Relaxed structures from a DFT study of Ni(CH3NC(CH3)NCH2) adsorbed on Ni/Si-terminated NiSi(111)

They can include metastable forms and reference structures, such as a clean host or a free molecule. Learned potentials proposed many of the starting structures, and made any amorphous part.

A slab (C4H8N2Ni43Si48), relaxed in rev-vdW-DF2 with the first 51 atoms held:
105
Lattice="12.2077 0 0 -3.6401 9.4845 0 0 0 27.5" pbc="T T F"
Si 10.925 0.632 6
Si 5.643 3.794 6
Si 0.36 6.955 6
Ni 10.224 2.833 6.214
Ni 4.942 5.995 6.214
Ni -0.341 9.156 6.214
Si 5.426 0.475 6.349
Si 0.144 3.637 6.349
Si 7.069 6.798 6.349
Si 1.746 1.488 6.425
Si 8.671 4.65 6.425
Si 3.389 7.811 6.425
Ni 3.874 2.291 6.56
Ni -1.409 5.453 6.56
Ni 5.516 8.614 6.56
Si 8.455 1.331 6.774
Si 3.172 4.492 6.774
Si -2.11 7.654 6.774
Ni 6.365 2.25 7.511
Ni 1.083 5.412 7.511
Ni 8.008 8.573 7.511
Ni -0.119 1.743 7.78
Ni 6.806 4.905 7.78
Ni 1.523 8.066 7.78
Si 9.998 2.662 8.517
Si 4.716 5.824 8.517
Si -0.567 8.985 8.517
Ni 2.372 1.702 8.731
Ni 9.297 4.863 8.731
Ni 4.015 8.025 8.731
Si 6.102 0.357 8.942
Si 4.499 2.505 8.866
Si 0.82 3.518 8.942
Si -0.783 5.667 8.866
Si 7.745 6.68 8.942
Si 6.142 8.828 8.866
Ni 8.229 1.16 9.077
Ni 2.947 4.321 9.077
Ni -2.336 7.483 9.077
Si 0.603 0.2 9.291
Si 7.528 3.361 9.291
Si 2.246 6.522 9.291
Ni 10.721 1.119 10.028
Ni 5.438 4.28 10.028
Ni 0.156 7.441 10.028
Ni 4.236 0.612 10.296
Ni -1.046 3.773 10.296
Ni 5.879 6.934 10.296
Si 2.147 1.531 11.033
Si 9.072 4.692 11.033
Si 3.789 7.854 11.033
Ni 6.736 0.559 11.217
Ni 1.443 3.718 11.233
Ni 8.335 6.898 11.308
Si 8.867 1.367 11.442
Si 3.584 4.51 11.436
Si -1.709 7.666 11.415
Si 6.805 8.723 11.379
Si 5.172 2.36 11.487
Si -0.106 5.533 11.483
Ni 0.393 0.017 11.56
Ni 7.309 3.153 11.572
Ni 2.03 6.331 11.584
Si -0.329 2.235 11.812
Si 6.587 5.366 11.785
Si 1.343 8.55 11.793
Ni -0.759 9.459 12.512
Ni 9.759 3.17 12.574
Ni 4.466 6.306 12.603
Ni -1.986 5.798 12.844
Ni 4.96 8.932 12.774
Ni 3.288 2.595 12.86
Ni 7.497 8.688 13.518
Si 6.596 0.291 13.611
Si 1.251 3.392 13.617
Ni 5.724 2.523 13.718
Ni 0.44 5.668 13.714
Si 8.153 6.467 13.693
Si 0.99 0.033 13.896
Si 7.8 3.351 13.913
Ni -0.499 1.765 13.985
Si 4.165 4.385 14.038
Ni 6.32 5.055 13.976
Si 2.562 6.385 13.953
Si -1.049 7.565 14.014
Ni 1.151 8.188 13.986
Si 4.221 0.895 14.24
Si -1.059 4.07 14.258
Si 5.798 7.313 14.274
Si 9.633 0.661 14.41
Ni 9.554 2.747 15.097
N 5.473 9.424 16.002
C 5.343 7.966 16.053
H 4.313 7.656 16.308
N 8.997 2.088 16.787
H 6.041 7.52 16.782
C 8.842 0.791 17.018
H 8.881 4.061 17.459
C 8.655 3.053 17.826
H 7.581 3.017 18.077
C 8.363 0.282 18.344
H 4.711 8.673 18.375
H 7.343 0.646 18.544
H 9.238 2.889 18.749
H 9.005 0.651 19.157

A slab (C4H8N2Ni43Si48), relaxed in rev-vdW-DF2 with the first 51 atoms held:
105
Lattice="12.2077 0 0 -3.6401 9.4845 0 0 0 27.5" pbc="T T F"
Si 10.925 0.632 6
Si 5.643 3.794 6
Si 0.36 6.955 6
Ni 10.224 2.833 6.214
Ni 4.942 5.995 6.214
Ni -0.341 9.156 6.214
Si 5.426 0.475 6.349
Si 0.144 3.637 6.349
Si 7.069 6.798 6.349
Si 1.746 1.488 6.425
Si 8.671 4.65 6.425
Si 3.389 7.811 6.425
Ni 3.874 2.291 6.56
Ni -1.409 5.453 6.56
Ni 5.516 8.614 6.56
Si 8.455 1.331 6.774
Si 3.172 4.492 6.774
Si -2.11 7.654 6.774
Ni 6.365 2.25 7.511
Ni 1.083 5.412 7.511
Ni 8.008 8.573 7.511
Ni -0.119 1.743 7.78
Ni 6.806 4.905 7.78
Ni 1.523 8.066 7.78
Si 9.998 2.662 8.517
Si 4.716 5.824 8.517
Si -0.567 8.985 8.517
Ni 2.372 1.702 8.731
Ni 9.297 4.863 8.731
Ni 4.015 8.025 8.731
Si 6.102 0.357 8.942
Si 4.499 2.505 8.866
Si 0.82 3.518 8.942
Si -0.783 5.667 8.866
Si 7.745 6.68 8.942
Si 6.142 8.828 8.866
Ni 8.229 1.16 9.077
Ni 2.947 4.321 9.077
Ni -2.336 7.483 9.077
Si 0.603 0.2 9.291
Si 7.528 3.361 9.291
Si 2.246 6.522 9.291
Ni 10.721 1.119 10.028
Ni 5.438 4.28 10.028
Ni 0.156 7.441 10.028
Ni 4.236 0.612 10.296
Ni -1.046 3.773 10.296
Ni 5.879 6.934 10.296
Si 2.147 1.531 11.033
Si 9.072 4.692 11.033
Si 3.789 7.854 11.033
Ni 6.723 0.569 11.206
Ni 1.46 3.727 11.21
Ni 8.368 6.877 11.259
Si 8.851 1.371 11.386
Si 3.592 4.542 11.426
Si -1.697 7.658 11.424
Si 6.845 8.7 11.421
Si 5.184 2.378 11.469
Si -0.098 5.527 11.493
Ni 0.403 0.009 11.581
Ni 7.319 3.188 11.595
Ni 2.031 6.341 11.597
Si -0.299 2.234 11.774
Si 6.567 5.403 11.78
Si 1.33 8.555 11.795
Ni -0.776 9.461 12.545
Ni 4.433 6.343 12.624
Ni 9.717 3.086 12.65
Ni 4.985 8.965 12.72
Ni 3.303 2.602 12.819
Ni -1.994 5.745 12.868
Si 6.559 0.366 13.569
Si 1.298 3.447 13.595
Si 8.169 6.528 13.649
Ni 5.755 2.576 13.693
Ni 0.442 5.693 13.729
Ni 7.423 8.8 13.657
Si 0.972 0.02 13.956
Si 9.603 1.075 14.049
Ni -0.451 1.835 13.951
Si 7.868 3.512 14.018
Si 4.163 4.376 14.046
Ni 6.316 5.104 13.953
Si -1.045 7.558 14.017
Ni 1.144 8.22 13.994
Si 2.562 6.338 14.065
Si 4.22 0.954 14.24
Si -1.023 4.042 14.233
Si 5.842 7.31 14.262
Ni 3.809 8.107 14.74
N 8.773 1.485 15.607
C 8.495 2.92 15.761
H 9.392 3.501 16.068
N 4.261 8.939 16.43
H 7.686 3.086 16.488
C 8.394 0.653 16.64
H 3.462 7.187 17.25
C 3.975 8.092 17.593
C 8.575 1.177 18.044
H 9.15 2.108 18.046
H 4.903 7.786 18.105
H 3.324 8.605 18.318
H 7.61 1.356 18.543
H 9.119 0.435 18.647
